Relaxed point defects in Tl2HgTe2 (Pbam)

Each is one defect in a periodic cell, named by the atoms that it adds and removes. Nearby atoms may have rearranged, and its site needn't be the most stable one. Unless it was free, the lattice is the bulk crystal's, which may come from another functional.

One Tl vacancy (Hg10Te20Tl19, charge -1), relaxed in r2SCAN+rVV10:
49
Lattice="6.686 0 -9.0919 0 -11.2551 -4.546 -13.372 0 -4.546" pbc="T T T"
Hg -6.71 -11.148 -15.692
Te -4.894 -9.211 -15.733
Tl -2.302 -9.878 -13.739
Tl 1.054 -7.033 -13.718
Tl -7.508 -4.352 -13.702
Tl -9.128 -9.831 -13.626
Tl -5.441 -7.101 -13.311
Hg 0.157 -11.138 -11.516
Te 2.107 -9.286 -11.53
Te -1.33 -7.538 -11.453
Hg -9.832 -5.843 -11.483
Te -2.071 -1.733 -11.454
Te -7.965 -7.721 -11.357
Hg 3.08 -5.448 -11.359
Te 1.117 -3.658 -11.409
Te -8.475 -1.877 -11.37
Te 5.14 -7.116 -11.268
Hg -6.704 -11.143 -11.24
Te -4.566 -9.495 -11.238
Hg -3.218 -5.676 -11.21
Te -5.157 -3.86 -11.124
Tl -9.461 -9.833 -9.099
Tl 0.979 -7.048 -9.109
Tl -1.149 -4.056 -9.128
Tl 2.433 -1.389 -9.116
Tl -2.077 -9.727 -8.979
Tl -5.554 -7.192 -9.007
Tl -7.801 -4.17 -9.046
Tl -4.3 -1.385 -8.962
Te 1.585 -9.566 -7.023
Te 1.654 -4.007 -6.996
Te -8.086 -7.588 -6.91
Te -1.647 -7.216 -6.903
Hg -10.005 -5.756 -6.887
Hg -3.592 -5.421 -6.872
Te -11.811 -3.815 -6.865
Te -8.745 -1.627 -6.791
Te -4.691 -9.523 -6.744
Te -5.487 -3.574 -6.746
Te -1.667 -1.846 -6.74
Tl 2.301 -1.552 -4.797
Tl -0.738 -4.604 -4.636
Tl -7.968 -4.098 -4.611
Tl -4.263 -1.339 -4.566
Tl -1.857 -9.439 -4.451
Tl -11.303 -1.519 -4.478
Hg -0.121 -0.379 -2.391
Hg -6.694 -0.027 -2.362
Te -2.08 -2.205 -2.268

One interstitial Tl atom (Hg10Te20Tl21, charge +1), relaxed in r2SCAN+rVV10:
51
Lattice="6.686 0 -9.0919 0 -11.2551 -4.546 -13.372 0 -4.546" pbc="T T T"
Te -4.621 -9.379 -15.723
Tl -7.771 -4.103 -13.753
Tl 3.833 -9.823 -13.676
Tl -8.828 -9.724 -13.672
Tl 1.047 -7.129 -13.624
Tl -5.73 -6.986 -13.594
Tl -2.151 -9.796 -13.538
Te 5.241 -7.478 -11.488
Hg -3.42 -5.556 -11.452
Te -4.745 -9.322 -11.434
Te -1.46 -7.338 -11.401
Hg 3.337 -5.627 -11.405
Te -5.401 -3.792 -11.382
Hg -0.173 -0.149 -11.395
Hg -6.657 -11.185 -11.349
Te -8.147 -7.396 -11.343
Hg -10.006 -5.501 -11.339
Te 1.475 -3.729 -11.335
Te -2.151 -1.957 -11.336
Te -8.558 -1.785 -11.323
Te 1.826 -9.399 -11.178
Hg -6.553 -0.053 -10.764
Tl -2.354 -9.764 -9.155
Tl -1.037 -4.227 -9.167
Tl -8.888 -9.78 -9.057
Tl -5.61 -7.008 -9.122
Tl 2.238 -1.471 -9.098
Tl 1.057 -6.975 -8.997
Tl -7.766 -4.192 -9.045
Tl -4.45 -1.576 -9.016
Te -4.946 -9.527 -6.996
Te 2.135 -9.411 -7.004
Te -1.98 -1.863 -6.882
Te -1.301 -7.637 -6.82
Te -8.033 -7.474 -6.813
Hg -3.217 -5.809 -6.814
Te -11.89 -3.851 -6.776
Te -5.102 -3.949 -6.796
Te 1.408 -3.701 -6.774
Te -8.521 -1.847 -6.727
Hg -0.041 -0.04 -6.725
Hg -9.975 -5.688 -6.643
Tl 0.264 -10.153 -4.562
Tl -1.215 -4.057 -4.637
Tl -11.078 -1.532 -4.621
Tl 2.523 -1.485 -4.563
Tl -4.394 -1.423 -4.61
Tl 1.022 -6.662 -4.478
Tl -7.639 -4.216 -4.543
Hg 0.19 -0.045 -2.955
Te -1.846 -1.744 -2.436
